Relaxed surfaces of CaPdAs (Pnma)

Miller indices refer to the conventional cell with roughly a = 7.1 Å, b = 4.3 Å, c = 7.6 Å. A slab's termination, or an adsorbate's site, needn't be the most stable one. Unless it was free, the lattice is the bulk crystal's, which may come from another functional.

A (101) slab (8 As, 8 Ca and 8 Pd atoms), relaxed in RPBE:
24
Lattice="4.4242 0 0 0 10.6303 0 0 0 23.5574" pbc="T T F"
Ca 3.318 2.011 7.534
As 1.106 10.521 7.624
Ca 1.106 7.423 7.656
Pd 3.318 5.276 8.217
As 1.106 4.055 8.304
Pd 3.318 9.692 8.534
Pd 1.106 1.73 9.665
As 3.318 7.318 9.726
Pd 1.106 6.123 10.472
As 3.318 0.823 10.707
Ca 3.318 3.905 10.725
Ca 1.106 9.342 10.757
Ca 1.106 1.756 12.832
Ca 3.318 6.95 12.801
As 1.106 4.838 12.85
Pd 3.318 10.168 13.085
As 1.106 8.973 13.831
Pd 3.318 3.931 13.893
Pd 1.106 6.599 15.024
Pd 1.106 0.385 15.34
As 3.318 1.606 15.254
As 3.318 5.77 15.934
Ca 3.318 8.868 15.901
Ca 1.106 3.65 16.023

A (101) slab with H added as an adsorbate (16 As, 16 Ca, 1 H and 16 Pd atoms), relaxed in RPBE with the first 24 atoms held:
49
Lattice="8.8483 0 0 0 10.6303 0 0 0 23.5574" pbc="T T F"
Ca 3.318 2.011 6.284
Ca 7.742 2.011 6.284
Ca 1.106 7.423 6.406
Ca 5.53 7.423 6.406
As 1.106 10.521 6.374
As 5.53 10.521 6.374
Pd 3.318 5.276 6.967
Pd 7.742 5.276 6.967
As 1.106 4.055 7.054
As 5.53 4.055 7.054
Pd 3.318 9.692 7.284
Pd 7.742 9.692 7.284
Pd 1.106 1.73 8.415
Pd 5.53 1.73 8.415
As 3.318 7.318 8.476
As 7.742 7.318 8.476
Pd 1.106 6.123 9.222
Pd 5.53 6.123 9.222
As 3.318 0.823 9.457
As 7.742 0.823 9.457
Ca 3.318 3.905 9.475
Ca 7.742 3.905 9.475
Ca 1.106 9.342 9.507
Ca 5.53 9.342 9.507
Ca 5.531 1.787 11.534
Ca 1.106 1.7 11.615
As 1.106 4.829 11.574
As 5.531 4.84 11.577
Ca 3.342 6.96 11.576
Ca 7.719 6.96 11.576
Pd 3.322 10.201 11.939
Pd 7.74 10.2 11.938
As 1.107 8.999 12.544
Pd 3.296 3.937 12.631
Pd 7.765 3.937 12.631
As 5.531 8.948 12.64
Pd 1.107 6.531 13.72
As 3.299 1.595 13.85
As 7.761 1.595 13.851
Pd 5.53 6.691 13.893
Pd 5.53 0.403 14.022
Pd 1.107 0.365 14.437
Ca 5.531 3.667 14.709
As 3.317 5.75 14.682
As 7.744 5.751 14.682
Ca 1.106 3.614 14.769
Ca 3.189 8.862 14.767
Ca 7.872 8.864 14.766
H 1.105 9.811 15.728

A (101) slab with H added as an adsorbate (16 As, 16 Ca, 1 H and 16 Pd atoms), relaxed in RPBE with the first 24 atoms held:
49
Lattice="8.8483 0 0 0 10.6303 0 0 0 23.5574" pbc="T T F"
Ca 3.318 2.011 6.284
Ca 7.742 2.011 6.284
Ca 1.106 7.423 6.406
Ca 5.53 7.423 6.406
As 1.106 10.521 6.374
As 5.53 10.521 6.374
Pd 3.318 5.276 6.967
Pd 7.742 5.276 6.967
As 1.106 4.055 7.054
As 5.53 4.055 7.054
Pd 3.318 9.692 7.284
Pd 7.742 9.692 7.284
Pd 1.106 1.73 8.415
Pd 5.53 1.73 8.415
As 3.318 7.318 8.476
As 7.742 7.318 8.476
Pd 1.106 6.123 9.222
Pd 5.53 6.123 9.222
As 3.318 0.823 9.457
As 7.742 0.823 9.457
Ca 3.318 3.905 9.475
Ca 7.742 3.905 9.475
Ca 1.106 9.342 9.507
Ca 5.53 9.342 9.507
Ca 1.11 1.767 11.571
Ca 5.527 1.767 11.571
As 1.124 4.826 11.554
As 5.512 4.826 11.554
Ca 3.318 6.926 11.742
Ca 7.742 6.98 11.651
Pd 3.318 10.097 11.691
Pd 7.742 10.243 11.892
Pd 3.318 3.725 12.455
Pd 7.742 4.024 12.704
As 1.116 9.115 12.652
As 5.52 9.115 12.652
As 7.742 1.788 13.996
Pd 1.072 0.579 14.148
Pd 5.564 0.579 14.148
Pd 1.096 7.021 14.129
Pd 5.54 7.021 14.129
As 3.318 1.794 14.179
As 7.742 5.91 14.63
Ca 1.219 3.941 14.689
Ca 5.417 3.941 14.689
Ca 7.742 9.08 14.762
Ca 3.318 9.248 14.759
As 3.318 6.223 15.166
H 3.318 6.975 16.536
